Relaxed crystal structures

Bi2GeSb2Te4 (P-3m1), relaxed in r2SCAN+D4:
{"group": "P-3m1", "cell": {"a": 4.335, "c": 17.846}, "sites": [["Ge", "1a", 0, 0, 0], ["Bi", "2d", "1/3", "2/3", 0.2092], ["Sb", "2d", "1/3", "2/3", 0.5424], ["Te", "2c", 0, 0, 0.3072], ["Te", "2d", "1/3", "2/3", 0.9077]]}
